Relaxed structures: amorphous La0.5Si0.5O1.27N0.32 on GaN

The learned potential PET-MAD made the insulator by melting and quenching. DFT then relaxed each cell, the stacks only partly.

A periodic stack with two interfaces, and hydrogen caps where the channel is cut (Ga120H18La21N135O60Si21), relaxed in r2SCAN:
375
Lattice="9.5674 5.5237 0 -9.5674 5.5237 0 0 0 47.7053" pbc="T T T"
Ga 0.08 5.463 0.033
Ga 3.231 5.53 0.016
Ga 6.407 5.643 0.028
Ga -4.74 8.305 0.036
Ga 1.617 8.279 0.009
Ga -4.809 2.797 0.09
Ga -1.476 2.784 0.154
Ga -9.53 5.527 0.348
N -7.918 4.604 0.602
N -4.766 4.648 0.578
N 4.851 4.648 0.637
N -3.157 7.326 0.588
N 0.036 7.336 0.604
N -1.584 10.132 0.635
N 0.109 1.839 0.717
N -3.148 1.947 0.684
N -1.539 4.624 0.682
N 1.668 4.572 0.659
N -6.329 7.38 0.673
N 3.197 7.375 0.712
Ga -4.779 4.624 2.542
Ga 3.19 1.841 2.582
Ga -3.191 1.859 2.622
Ga -7.937 4.594 2.6
Ga -1.598 4.621 2.602
Ga 1.606 4.596 2.592
Ga 4.785 4.606 2.587
Ga -3.19 7.348 2.551
Ga 0.004 7.358 2.574
Ga 3.189 7.362 2.623
Ga -1.612 10.114 2.62
Ga 0.021 1.859 2.66
N 0 0 3.237
N -4.784 2.762 3.237
N -1.595 2.762 3.237
N 1.595 2.762 3.237
N 4.784 2.762 3.237
N -6.378 5.524 3.237
N -3.189 5.524 3.237
N 0 5.524 3.237
N 3.189 5.524 3.237
N 6.378 5.524 3.237
N -1.595 8.286 3.237
N 1.595 8.286 3.237
Ga 0 0 5.194
Ga -4.784 2.762 5.194
Ga -1.595 2.762 5.194
Ga 1.595 2.762 5.194
Ga 4.784 2.762 5.194
Ga -6.378 5.524 5.194
Ga -3.189 5.524 5.194
Ga 0 5.524 5.194
Ga 3.189 5.524 5.194
Ga 6.378 5.524 5.194
Ga -1.595 8.286 5.194
Ga 1.595 8.286 5.194
N -3.189 1.841 5.835
N 0 1.841 5.835
N 3.189 1.841 5.835
N -7.973 4.603 5.835
N -4.784 4.603 5.835
N -1.595 4.603 5.835
N 1.595 4.603 5.835
N 4.784 4.603 5.835
N 7.973 4.603 5.835
N -3.189 7.365 5.835
N 0 7.365 5.835
N 3.189 7.365 5.835
Ga -3.189 1.841 7.792
Ga 0 1.841 7.792
Ga 3.189 1.841 7.792
Ga -7.973 4.603 7.792
Ga -4.784 4.603 7.792
Ga -1.595 4.603 7.792
Ga 1.595 4.603 7.792
Ga 4.784 4.603 7.792
Ga 7.973 4.603 7.792
Ga -3.189 7.365 7.792
Ga 0 7.365 7.792
Ga 3.189 7.365 7.792
N 0 0 8.432
N -4.784 2.762 8.432
N -1.595 2.762 8.432
N 1.595 2.762 8.432
N 4.784 2.762 8.432
N -6.378 5.524 8.432
N -3.189 5.524 8.432
N 0 5.524 8.432
N 3.189 5.524 8.432
N 6.378 5.524 8.432
N -1.595 8.286 8.432
N 1.595 8.286 8.432
Ga 0 0 10.389
Ga -4.784 2.762 10.389
Ga -1.595 2.762 10.389
Ga 1.595 2.762 10.389
Ga 4.784 2.762 10.389
Ga -6.378 5.524 10.389
Ga -3.189 5.524 10.389
Ga 0 5.524 10.389
Ga 3.189 5.524 10.389
Ga 6.378 5.524 10.389
Ga -1.595 8.286 10.389
Ga 1.595 8.286 10.389
N -3.189 1.841 11.029
N 0 1.841 11.029
N 3.189 1.841 11.029
N -7.973 4.603 11.029
N -4.784 4.603 11.029
N -1.595 4.603 11.029
N 1.595 4.603 11.029
N 4.784 4.603 11.029
N 7.973 4.603 11.029
N -3.189 7.365 11.029
N 0 7.365 11.029
N 3.189 7.365 11.029
H -3.189 1.841 12.049
H 0 1.841 12.049
H 3.189 1.841 12.049
H -7.973 4.603 12.049
H -1.595 4.603 12.049
H 4.784 4.603 12.049
H -3.189 7.365 12.049
H 0 7.365 12.049
H 3.189 7.365 12.049
H -3.189 1.841 16.009
H 0 1.841 16.009
H 3.189 1.841 16.009
H -7.973 4.603 16.009
H -1.595 4.603 16.009
H 4.784 4.603 16.009
H -3.189 7.365 16.009
H 0 7.365 16.009
H 3.189 7.365 16.009
N -3.189 1.841 17.029
N 0 1.841 17.029
N 3.189 1.841 17.029
N -7.973 4.603 17.029
N -4.784 4.603 17.029
N -1.595 4.603 17.029
N 1.595 4.603 17.029
N 4.784 4.603 17.029
N 7.973 4.603 17.029
N -3.189 7.365 17.029
N 0 7.365 17.029
N 3.189 7.365 17.029
Ga 0 0 17.669
Ga -4.784 2.762 17.669
Ga -1.595 2.762 17.669
Ga 1.595 2.762 17.669
Ga 4.784 2.762 17.669
Ga -6.378 5.524 17.669
Ga -3.189 5.524 17.669
Ga 0 5.524 17.669
Ga 3.189 5.524 17.669
Ga 6.378 5.524 17.669
Ga -1.595 8.286 17.669
Ga 1.595 8.286 17.669
N 0 0 19.626
N -4.784 2.762 19.626
N -1.595 2.762 19.626
N 1.595 2.762 19.626
N 4.784 2.762 19.626
N -6.378 5.524 19.626
N -3.189 5.524 19.626
N 0 5.524 19.626
N 3.189 5.524 19.626
N 6.378 5.524 19.626
N -1.595 8.286 19.626
N 1.595 8.286 19.626
Ga -3.189 1.841 20.266
Ga 0 1.841 20.266
Ga 3.189 1.841 20.266
Ga -7.973 4.603 20.266
Ga -4.784 4.603 20.266
Ga -1.595 4.603 20.266
Ga 1.595 4.603 20.266
Ga 4.784 4.603 20.266
Ga 7.973 4.603 20.266
Ga -3.189 7.365 20.266
Ga 0 7.365 20.266
Ga 3.189 7.365 20.266
N -3.189 1.841 22.223
N 0 1.841 22.223
N 3.189 1.841 22.223
N -7.973 4.603 22.223
N -4.784 4.603 22.223
N -1.595 4.603 22.223
N 1.595 4.603 22.223
N 4.784 4.603 22.223
N 7.973 4.603 22.223
N -3.189 7.365 22.223
N 0 7.365 22.223
N 3.189 7.365 22.223
Ga 0 0 22.863
Ga -4.784 2.762 22.863
Ga -1.595 2.762 22.863
Ga 1.595 2.762 22.863
Ga 4.784 2.762 22.863
Ga -6.378 5.524 22.863
Ga -3.189 5.524 22.863
Ga 0 5.524 22.863
Ga 3.189 5.524 22.863
Ga 6.378 5.524 22.863
Ga -1.595 8.286 22.863
Ga 1.595 8.286 22.863
N 0 0 24.82
N -4.784 2.762 24.82
N -1.595 2.762 24.82
N 1.595 2.762 24.82
N 4.784 2.762 24.82
N -6.378 5.524 24.82
N -3.189 5.524 24.82
N 0 5.524 24.82
N 3.189 5.524 24.82
N 6.378 5.524 24.82
N -1.595 8.286 24.82
N 1.595 8.286 24.82
Ga 0.016 1.818 25.446
Ga -1.591 4.609 25.402
Ga 1.595 4.59 25.442
Ga 4.784 4.597 25.441
Ga 0 7.376 25.416
Ga 3.169 1.845 25.491
Ga -7.987 4.613 25.491
Ga -4.801 4.605 25.515
Ga 7.969 4.606 25.485
Ga -3.199 7.368 25.487
Ga 3.192 7.375 25.471
Ga 6.347 7.356 25.483
N -1.562 4.574 27.344
N -0.024 7.383 27.327
N -0.038 1.761 27.37
N 3.071 1.879 27.433
N 1.566 4.591 27.374
N 4.741 4.592 27.352
N 7.879 4.573 27.416
N 3.183 7.385 27.416
N 1.513 10.136 27.427
N -4.841 4.629 27.473
N -3.244 7.344 27.472
N 6.309 7.364 27.54
Ga -1.592 2.717 27.776
Ga 3.148 5.527 27.929
Ga 0.011 5.551 27.912
Ga 4.679 2.756 28.039
Ga -3.162 5.469 28.041
Ga -1.617 8.264 28.004
Ga 1.58 8.308 27.978
Ga 1.445 2.787 28.143
Ga 6.305 5.474 28.093
Ga -6.5 5.561 28.108
Ga -4.863 2.818 28.265
Ga 9.454 5.468 28.251
O 0.13 5.884 29.75
O 0.641 2.984 29.82
O -2.794 5.082 29.765
O 3.237 5.42 29.773
O 1.464 8.118 29.831
O 4.403 2.969 29.868
O 5.869 5.151 29.922
O -6.679 5.781 29.898
O -1.264 8.103 29.854
N 9.045 5.449 30.048
O 4.47 8.463 30.077
Si 4.415 4.478 30.446
Si 0.111 7.396 30.379
La -0.923 4.299 31.13
La -4.681 5.418 31.094
La 1.079 1.098 31.304
La -1.978 9.846 31.393
La 3.174 7.18 31.479
O 4.232 4.786 32.009
O -3.412 7.161 31.973
O 0.275 7.269 31.97
O -2.894 4.033 32.229
O 8.803 5.768 32.754
O -6.597 6.261 32.776
O 0.153 3.196 32.973
O -6.508 3.775 33.542
Si -3.5 7.114 33.581
Si -3.283 3.949 33.785
O -4.293 2.581 33.855
N 2.828 6.647 33.901
Si -6.114 5.35 34
N -4.303 5.417 34.05
O -4.573 8.256 34.123
Si 8.611 5.641 34.337
La 3.272 4.271 34.392
N -2.04 7.44 34.37
Si 3.678 7.995 34.432
Si -0.387 3.118 34.515
La 0.235 7.514 34.453
N -2.005 3.574 34.827
O 7.081 5.441 34.813
O -0.062 9.915 34.873
O -0.333 1.486 35.083
O 0.715 3.861 35.488
O -6.736 5.589 35.467
La 6.253 7.293 36.124
N 4.001 8.341 36.053
La -3.107 8.758 36.066
O 4.508 5.291 36.313
O 1.292 8.208 36.543
O 4.186 2.48 36.696
La -8.741 5.086 36.904
La -4.739 5.414 36.9
O -2.601 6.541 37.2
Si 2.776 8.192 37.201
O -1.464 9.667 37.526
O -1.494 1.406 37.849
La -0.025 3.299 37.779
Si 4.07 5.506 37.869
O 1.86 1.854 37.977
O -3.552 3.569 37.961
Si 3.401 2.535 38.132
O -6.78 4.079 38.087
O 2.993 6.792 38.099
O -0.39 5.755 38.548
O 5.515 6.168 38.511
Si -1.893 6.35 38.644
N 3.278 4.217 38.65
Si 7.095 6.567 39.121
N -5.295 6.873 39.055
Si -1.516 9.415 39.114
Si -3.509 3.775 39.595
N -2.327 7.871 39.554
O 0.078 9.26 39.596
N -2.925 5.442 39.739
La 1.461 5.47 40.017
Si -3.86 6.915 39.967
O 0.434 3.457 40.13
N 7.468 5.213 40.077
N -2.616 2.384 40.181
La -6.827 5.069 40.278
O -4.921 3.797 40.417
O 3.002 6.61 41.378
La 5.334 6.239 41.46
O -4.476 7.117 41.47
La -0.512 2.097 41.698
La -0.592 8.754 41.76
O -8.289 6.176 41.926
O 1.997 9.024 42.125
Si 2.113 7.409 42.5
O 5.246 4.112 42.598
N 0.529 6.836 42.578
Si -4.41 8.021 42.802
O 6.792 6.796 43.12
O -2.933 7.682 43.439
O -5.777 7.619 43.642
O -0.56 10.069 43.667
O -0.396 3.541 43.771
O 3.208 7.43 43.772
La -7.904 5.083 43.936
La 6.869 4.444 44.515
La -1.203 6.411 44.475
La -2.942 2.74 44.819
Si 3.337 2.068 45.246
Si 0.272 3.517 45.258
Si 3.14 7.385 45.392
N 1.77 2.81 45.656
N -6.439 5.955 45.689
O -2.796 5.076 45.759
O 4.583 2.908 45.929
O 0.188 5.061 45.899
O 3.175 5.876 45.93
O 4.487 8.194 45.925
O -1.542 8.253 45.858
O 1.832 8.256 45.859
O 6.606 6.111 45.986
O -0.942 2.69 46.076
Ga -3.128 5.471 47.53
Ga -6.325 5.593 47.504
Ga 1.705 2.748 47.629
Ga -1.569 8.258 47.663

A periodic stack with two interfaces, and hydrogen caps where the channel is cut (Ga120H18La21N135O60Si21), relaxed in r2SCAN:
375
Lattice="9.5674 5.5237 0 -9.5674 5.5237 0 0 0 47.4759" pbc="T T T"
Ga 6.4 5.546 0.011
Ga 3.191 5.554 0.039
Ga 1.57 2.836 0.104
Ga -3.223 5.569 0.147
Ga 1.627 8.276 0.497
N -3.192 1.871 0.65
N -0.007 1.866 0.643
N 3.165 1.863 0.591
N -1.584 4.605 0.581
N 4.785 4.619 0.571
N -3.202 7.451 0.579
N -1.568 10.132 0.639
N -7.994 4.619 0.657
N -4.811 4.643 0.728
N 1.581 4.669 0.708
N 0.001 7.355 0.679
N 3.249 7.387 0.684
Ga 3.2 1.847 2.545
Ga 4.792 4.591 2.54
Ga -3.202 7.394 2.543
Ga -3.186 1.847 2.574
Ga -0.007 1.846 2.58
Ga -7.976 4.646 2.632
Ga -4.793 4.604 2.619
Ga -1.592 4.59 2.569
Ga 1.591 4.612 2.624
Ga -0.031 7.348 2.645
Ga 3.232 7.352 2.647
Ga -1.591 10.127 2.571
N 0 0 3.237
N -4.784 2.762 3.237
N -1.595 2.762 3.237
N 1.595 2.762 3.237
N 4.784 2.762 3.237
N -6.378 5.524 3.237
N -3.189 5.524 3.237
N 0 5.524 3.237
N 3.189 5.524 3.237
N 6.378 5.524 3.237
N -1.595 8.286 3.237
N 1.595 8.286 3.237
Ga 0 0 5.194
Ga -4.784 2.762 5.194
Ga -1.595 2.762 5.194
Ga 1.595 2.762 5.194
Ga 4.784 2.762 5.194
Ga -6.378 5.524 5.194
Ga -3.189 5.524 5.194
Ga 0 5.524 5.194
Ga 3.189 5.524 5.194
Ga 6.378 5.524 5.194
Ga -1.595 8.286 5.194
Ga 1.595 8.286 5.194
N -3.189 1.841 5.835
N 0 1.841 5.835
N 3.189 1.841 5.835
N -7.973 4.603 5.835
N -4.784 4.603 5.835
N -1.595 4.603 5.835
N 1.595 4.603 5.835
N 4.784 4.603 5.835
N 7.973 4.603 5.835
N -3.189 7.365 5.835
N 0 7.365 5.835
N 3.189 7.365 5.835
Ga -3.189 1.841 7.791
Ga 0 1.841 7.791
Ga 3.189 1.841 7.791
Ga -7.973 4.603 7.791
Ga -4.784 4.603 7.791
Ga -1.595 4.603 7.791
Ga 1.595 4.603 7.791
Ga 4.784 4.603 7.791
Ga 7.973 4.603 7.791
Ga -3.189 7.365 7.791
Ga 0 7.365 7.791
Ga 3.189 7.365 7.791
N 0 0 8.432
N -4.784 2.762 8.432
N -1.595 2.762 8.432
N 1.595 2.762 8.432
N 4.784 2.762 8.432
N -6.378 5.524 8.432
N -3.189 5.524 8.432
N 0 5.524 8.432
N 3.189 5.524 8.432
N 6.378 5.524 8.432
N -1.595 8.286 8.432
N 1.595 8.286 8.432
Ga 0 0 10.389
Ga -4.784 2.762 10.389
Ga -1.595 2.762 10.389
Ga 1.595 2.762 10.389
Ga 4.784 2.762 10.389
Ga -6.378 5.524 10.389
Ga -3.189 5.524 10.389
Ga 0 5.524 10.389
Ga 3.189 5.524 10.389
Ga 6.378 5.524 10.389
Ga -1.595 8.286 10.389
Ga 1.595 8.286 10.389
N -3.189 1.841 11.029
N 0 1.841 11.029
N 3.189 1.841 11.029
N -7.973 4.603 11.029
N -4.784 4.603 11.029
N -1.595 4.603 11.029
N 1.595 4.603 11.029
N 4.784 4.603 11.029
N 7.973 4.603 11.029
N -3.189 7.365 11.029
N 0 7.365 11.029
N 3.189 7.365 11.029
H -3.189 1.841 12.049
H 0 1.841 12.049
H 3.189 1.841 12.049
H -7.973 4.603 12.049
H -1.595 4.603 12.049
H 4.784 4.603 12.049
H -3.189 7.365 12.049
H 0 7.365 12.049
H 3.189 7.365 12.049
H -3.189 1.841 16.009
H 0 1.841 16.009
H 3.189 1.841 16.009
H -7.973 4.603 16.009
H -1.595 4.603 16.009
H 4.784 4.603 16.009
H -3.189 7.365 16.009
H 0 7.365 16.009
H 3.189 7.365 16.009
N -3.189 1.841 17.029
N 0 1.841 17.029
N 3.189 1.841 17.029
N -7.973 4.603 17.029
N -4.784 4.603 17.029
N -1.595 4.603 17.029
N 1.595 4.603 17.029
N 4.784 4.603 17.029
N 7.973 4.603 17.029
N -3.189 7.365 17.029
N 0 7.365 17.029
N 3.189 7.365 17.029
Ga 0 0 17.669
Ga -4.784 2.762 17.669
Ga -1.595 2.762 17.669
Ga 1.595 2.762 17.669
Ga 4.784 2.762 17.669
Ga -6.378 5.524 17.669
Ga -3.189 5.524 17.669
Ga 0 5.524 17.669
Ga 3.189 5.524 17.669
Ga 6.378 5.524 17.669
Ga -1.595 8.286 17.669
Ga 1.595 8.286 17.669
N 0 0 19.626
N -4.784 2.762 19.626
N -1.595 2.762 19.626
N 1.595 2.762 19.626
N 4.784 2.762 19.626
N -6.378 5.524 19.626
N -3.189 5.524 19.626
N 0 5.524 19.626
N 3.189 5.524 19.626
N 6.378 5.524 19.626
N -1.595 8.286 19.626
N 1.595 8.286 19.626
Ga -3.189 1.841 20.266
Ga 0 1.841 20.266
Ga 3.189 1.841 20.266
Ga -7.973 4.603 20.266
Ga -4.784 4.603 20.266
Ga -1.595 4.603 20.266
Ga 1.595 4.603 20.266
Ga 4.784 4.603 20.266
Ga 7.973 4.603 20.266
Ga -3.189 7.365 20.266
Ga 0 7.365 20.266
Ga 3.189 7.365 20.266
N -3.189 1.841 22.223
N 0 1.841 22.223
N 3.189 1.841 22.223
N -7.973 4.603 22.223
N -4.784 4.603 22.223
N -1.595 4.603 22.223
N 1.595 4.603 22.223
N 4.784 4.603 22.223
N 7.973 4.603 22.223
N -3.189 7.365 22.223
N 0 7.365 22.223
N 3.189 7.365 22.223
Ga 0 0 22.863
Ga -4.784 2.762 22.863
Ga -1.595 2.762 22.863
Ga 1.595 2.762 22.863
Ga 4.784 2.762 22.863
Ga -6.378 5.524 22.863
Ga -3.189 5.524 22.863
Ga 0 5.524 22.863
Ga 3.189 5.524 22.863
Ga 6.378 5.524 22.863
Ga -1.595 8.286 22.863
Ga 1.595 8.286 22.863
N 0 0 24.82
N -4.784 2.762 24.82
N -1.595 2.762 24.82
N 1.595 2.762 24.82
N 4.784 2.762 24.82
N -6.378 5.524 24.82
N -3.189 5.524 24.82
N 0 5.524 24.82
N 3.189 5.524 24.82
N 6.378 5.524 24.82
N -1.595 8.286 24.82
N 1.595 8.286 24.82
Ga 0.025 1.821 25.43
Ga -1.589 4.624 25.423
Ga -6.378 7.361 25.425
Ga -3.183 7.368 25.423
Ga -4.79 4.587 25.471
Ga 1.612 4.603 25.48
Ga 4.778 4.616 25.493
Ga 7.972 4.61 25.515
Ga 6.329 7.339 25.469
Ga -0.001 7.372 25.456
Ga 3.201 7.363 25.523
Ga 1.585 10.117 25.475
N -6.378 7.337 27.341
N -3.17 7.337 27.34
N 0.002 1.812 27.396
N -4.783 4.574 27.41
N 1.614 4.584 27.414
N 4.773 4.596 27.436
N -0.018 7.347 27.394
N 6.324 7.32 27.447
N 1.574 10.095 27.415
N -1.582 4.583 27.453
N 3.235 7.36 27.466
N -1.588 10.117 27.475
Ga -1.634 2.694 27.629
Ga -4.785 8.261 27.898
Ga 1.631 2.739 28.049
Ga -6.381 5.495 27.959
Ga -3.218 5.502 27.984
Ga 0.042 5.527 28.02
Ga -1.599 8.265 28.021
Ga 1.611 8.257 28.048
Ga 3.215 5.516 28.196
Ga 0 11.017 28.195
Ga -4.78 2.787 28.317
Ga 6.359 5.469 28.264
O -4.628 8.012 29.734
O -6.543 5.554 29.807
O -3.214 5.742 29.831
O 1.446 7.886 29.828
N 1.641 2.448 29.906
O 0.222 5.499 29.907
O -1.916 8.11 29.898
N 6.308 5.399 30.108
N 3.002 5.535 30.105
N -9.381 5.63 30.078
N -4.606 3.054 30.173
Si -3.27 7.303 30.323
Si -7.881 6.319 30.442
Si 1.555 6.385 30.431
La -0.409 3.25 30.862
La 3.308 3.394 31.364
La 5.072 6.653 31.412
La -1.505 10.138 31.435
La -5.019 4.788 31.561
O -3.558 7.215 31.894
O -1.956 1.811 32.007
O -7.408 6.39 32.029
O 1.427 6.638 32.058
O 1.075 3.847 32.283
O 2.677 9.094 32.8
Si 1.521 7.969 33.004
O 6.202 4.23 33.215
O 0.097 8.712 33.16
O 3.552 4.544 33.464
Si -1.663 1.635 33.591
O 8.719 5.778 33.735
O -3.519 5.206 33.839
La -8.206 5.391 34.02
La -2.591 7.257 33.985
O -0.827 2.872 34.236
Si 4.953 4.18 34.245
O 6.353 7.246 34.235
La 1.229 4.603 34.337
O 1.955 7.141 34.384
O 2.129 1.941 34.976
N -4.643 8.148 34.96
La -2.524 3.974 35.439
O 5.038 5.295 35.445
O -0.897 5.662 35.392
Si 5.509 6.815 35.654
Si 3.532 2.253 35.792
Si 2.624 7.549 35.838
N 4.269 7.956 35.914
O 1.856 9.061 36.16
O 2.888 3.651 36.574
N 2.066 6.266 36.799
O 6.656 6.926 36.764
O -6.015 6.602 36.938
O -9.29 5.432 37.228
O -0.474 8.427 37.412
Si 0.778 9.421 37.458
La 1.145 2.068 37.615
La -5.586 4.375 37.641
Si 2.693 4.943 37.626
O -3.051 4.66 37.71
La -0.267 6.185 37.679
O -0.94 3.121 37.754
O 4.055 5.094 38.484
O 1.455 4.404 38.556
Si -2.123 3.739 38.707
La 7.477 5.955 38.651
O 1.809 9.257 38.705
N -2.835 2.503 39.561
O -1.312 4.829 39.69
O 1.439 1.621 39.812
O -5.003 4.209 39.806
O 4.161 7.197 40.043
Si 4.29 5.528 40.06
O -0.158 7.024 40.113
O 5.879 5.159 40.285
Si -4.267 2.835 40.387
O 9.107 5.454 40.59
Si -1.263 6.071 40.851
Si 0.942 0.647 41.069
La 0.985 3.818 41.099
N 3.037 5.004 41.068
La 1.69 8.258 41.071
O -2.708 6.682 41.161
O -7.455 5.104 41.526
La -4.912 5.852 41.624
O -4.152 3.101 41.946
La 7.408 4.419 42.176
O -0.638 5.378 42.173
O 0.825 1.768 42.257
Si 3.238 5.407 42.726
O 3.947 2.286 42.795
O 0.025 8.716 42.767
O 2.955 7.022 42.899
N 4.74 4.896 43.326
O 1.913 4.612 43.509
O 7.745 6.263 43.465
O -3.132 8.325 43.528
O -4.368 5.152 43.629
Si 4.864 3.247 43.865
La 5.408 7.257 43.877
La -1.956 6.415 44.139
La 2.278 1.605 44.367
La 0.888 9.006 44.763
Si 1.574 4.823 45.124
Si 8.12 6.346 45.059
Si -4.798 4.748 45.16
N 4.311 2.773 45.375
N 0.025 0.064 45.488
N -6.383 5.286 45.546
O 0.145 5.546 45.511
O -1.535 2.394 45.557
N -4.72 3.104 45.587
O -1.07 8.079 45.64
O 1.421 3.311 45.746
O 2.753 5.741 45.733
O 6.729 5.674 45.688
O -3.439 5.54 45.809
Ga 4.722 2.794 47.17
Ga 0.004 0.035 47.403
Ga -1.61 2.746 47.378
Ga -4.748 2.835 47.419
Ga -6.385 5.524 47.416
Ga -1.576 8.319 47.402
Ga 0 5.543 47.459
